Relaxed crystal structures

Cs2PdI3Cl3 (R3m), relaxed in r2SCAN+rVV10:
{"group": "R3m", "cell": {"a": 7.687, "c": 18.459}, "sites": [["Cs", "3a", 0, 0, 0.252], ["Cs", "3a", 0, 0, 0.7497], ["Pd", "3a", 0, 0, -0.0015], ["I", "9b", 0.1614, -0.1614, 0.0825], ["Cl", "9b", -0.1475, 0.1475, -0.0758]]}

Cs2PdICl5 (I4mm), relaxed in r2SCAN+rVV10:
{"group": "I4mm", "cell": {"a": 7.629, "c": 9.437}, "sites": [["Cs", "4b", 0, 0.5, 0.245], ["Pd", "2a", 0, 0, -0.0031], ["I", "2a", 0, 0, 0.2779], ["Cl", "2a", 0, 0, -0.2564], ["Cl", "8c", 0.2168, 0.2168, -0.0034]]}

Cs2SnICl5 (I4mm), relaxed in r2SCAN+rVV10:
{"group": "I4mm", "cell": {"a": 7.643, "c": 10.166}, "sites": [["Cs", "4b", 0, 0.5, 0.247], ["Sn", "2a", 0, 0, -0.0016], ["I", "2a", 0, 0, 0.2747], ["Cl", "2a", 0, 0, -0.2419], ["Cl", "8c", 0.2282, 0.2282, -0.0019]]}

Cs2PdI2Br4 (Imm2), relaxed in r2SCAN+rVV10:
{"group": "Imm2", "cell": {"a": 10.997, "b": 7.622, "c": 7.576}, "sites": [["Cs", "4c", 0.2514, 0, 0.5], ["Pd", "2a", 0, 0, -0.0018], ["Br", "4c", 0.2273, 0, -0.001], ["Br", "4d", 0, 0.2359, -0.2371], ["I", "4d", 0, 0.2453, 0.2485]]}

Cs2PdTe2 (Immm), relaxed in PBEsol:
{"group": "Immm", "cell": {"a": 11.129, "b": 8.182, "c": 4.069}, "sites": [["Cs", "4f", 0.3041, 0, 0.5], ["Pd", "2a", 0, 0, 0], ["Te", "4h", 0, 0.207, 0.5]]}

Cs2PdTeSe (Imm2), relaxed in r2SCAN+rVV10:
{"group": "Imm2", "cell": {"a": 10.936, "b": 3.949, "c": 8.053}, "sites": [["Cs", "4c", 0.1929, 0, 0.512], ["Pd", "2a", 0, 0, -0.0147], ["Te", "2b", 0, 0.5, 0.202], ["Se", "2b", 0, 0.5, -0.2127]]}

Cs2PdSe2 (Immm), relaxed in PBEsol:
{"group": "Immm", "cell": {"a": 10.556, "b": 7.681, "c": 3.839}, "sites": [["Cs", "4f", 0.3071, 0, 0.5], ["Pd", "2a", 0, 0, 0], ["Se", "4h", 0, 0.2059, 0.5]]}

CsKPdSe2 (Pmmn), relaxed in r2SCAN+rVV10:
{"group": "Pmmn", "origin": 1, "cell": {"a": 7.536, "b": 3.796, "c": 10.123}, "sites": [["Cs", "2a", 0, 0, 0.9462], ["K", "2a", 0, 0, 0.5553], ["Pd", "2b", 0, 0.5, 0.2675], ["Se", "4f", 0.2157, 0, 0.2681]]}

Cs2PdSe2 (Cmc21), relaxed in r2SCAN+rVV10:
{"group": "Cmc2_1", "cell": {"a": 3.829, "b": 13.032, "c": 13.147}, "sites": [["Cs", "4a", 0, 0.5771, 0.113], ["Cs", "4a", 0, 0.1727, 0.4049], ["Pd", "4a", 0, 0.8727, 0.2457], ["Se", "4a", 0, 0.4436, 0.3468], ["Se", "4a", 0, 0.3021, 0.1451]]}

Cs2PdSe2 (Ibam), relaxed in r2SCAN+rVV10:
{"group": "Ibam", "cell": {"a": 7.297, "b": 14.585, "c": 6.537}, "sites": [["Cs", "8j", 0.1547, 0.3597, 0], ["Pd", "4a", 0, 0, 0.25], ["Se", "8j", 0.1436, 0.1095, 0]]}
